Relaxed structures: β-Al0.25Ga1.75O3/β-Al0.5In0.25Ga1.25O3 on β-Al0.25Ga1.75O3(001)

Each layer is strained to the substrate's lattice, and an alloy is one ordered cell. In a superlattice, the layers' middles were held while the interfaces relaxed.

A superlattice of the two layers (Al8Ga30In2O60), relaxed in r2SCAN:
100
Lattice="12.198 0 0 0 3.023 0 5.3281 0 28.3012" pbc="T T T"
O 1.864 0 0.59
O 7.893 1.512 0.67
Ga 10.799 0 1.135
Ga 4.736 1.512 1.139
O 5.751 0 1.418
O 11.79 1.512 1.463
Al 7.583 0 1.783
Ga 1.508 1.512 1.752
O 9.415 0 2.402
O 3.4 1.512 2.442
O 7.408 1.512 3.119
O 1.34 0 3.165
Ga 9.286 1.512 3.821
Ga 3.227 0 3.859
O 5.134 0 4.178
O 11.182 1.512 4.166
Ga 12.188 0 4.453
Ga 6.131 1.512 4.491
O 8.913 0 4.987
O 2.871 1.512 5.023
O 12.652 0 6.221
O 6.526 1.512 6.283
Ga 9.39 0 6.757
Ga 3.366 1.512 6.79
O 10.39 1.512 7.049
O 4.372 0 7.074
Al 6.204 0 7.389
Ga 12.309 1.512 7.38
O 8.026 0 8.031
O 2.005 1.512 8.069
O 6.021 1.512 8.739
O 12.141 0 8.781
Ga 7.889 1.512 9.441
Ga 1.837 0 9.478
O 3.739 0 9.805
O 9.792 1.512 9.775
Ga 10.791 0 10.075
Ga 4.747 1.512 10.125
O 7.516 0 10.612
O 13.699 1.512 10.651
O 11.248 0 11.844
O 5.174 1.512 11.923
Ga 7.979 0 12.398
Ga 14.206 1.512 12.415
O 3.025 0 12.731
O 8.981 1.512 12.66
Ga 10.886 1.512 13.003
Al 4.878 0 13.051
O 6.675 0 13.743
O 12.815 1.512 13.668
O 10.717 0 14.398
O 4.729 1.512 14.412
Ga 12.617 0 15.055
Al 6.552 1.512 15.137
O 14.524 0 15.425
O 8.404 1.512 15.426
Ga 3.348 1.512 15.664
Ga 9.408 0 15.763
O 12.199 1.512 16.195
O 6.29 0 16.259
O 3.946 1.512 17.38
O 9.851 0 17.56
Ga 12.588 1.512 17.972
Ga 6.701 0 18.077
O 13.576 0 18.262
O 7.715 1.512 18.377
In 15.646 0 18.728
Al 9.513 1.512 18.699
O 11.324 1.512 19.335
O 5.483 0 19.518
O 9.337 0 20.052
O 15.592 1.512 20.273
Ga 11.207 0 20.727
Al 5.277 1.512 20.894
O 13.131 0 21.057
O 7.104 1.512 21.187
Ga 14.122 1.512 21.4
Ga 8.098 0 21.475
O 10.835 1.512 21.888
O 4.978 0 21.996
O 14.748 1.512 23.089
O 8.522 0 23.277
Ga 11.224 1.512 23.673
Ga 5.358 0 23.801
O 12.215 0 23.953
O 6.367 1.512 24.101
In 14.262 0 24.436
Al 8.18 1.512 24.409
O 9.983 1.512 25.058
O 16.309 0 25.201
O 8.011 0 25.772
O 14.22 1.512 25.993
Ga 9.899 0 26.476
Al 16.086 1.512 26.552
O 11.833 0 26.776
O 5.71 1.512 26.869
Ga 6.713 0 27.115
Ga 12.795 1.512 27.202
O 15.76 0 27.648
O 9.593 1.512 27.656
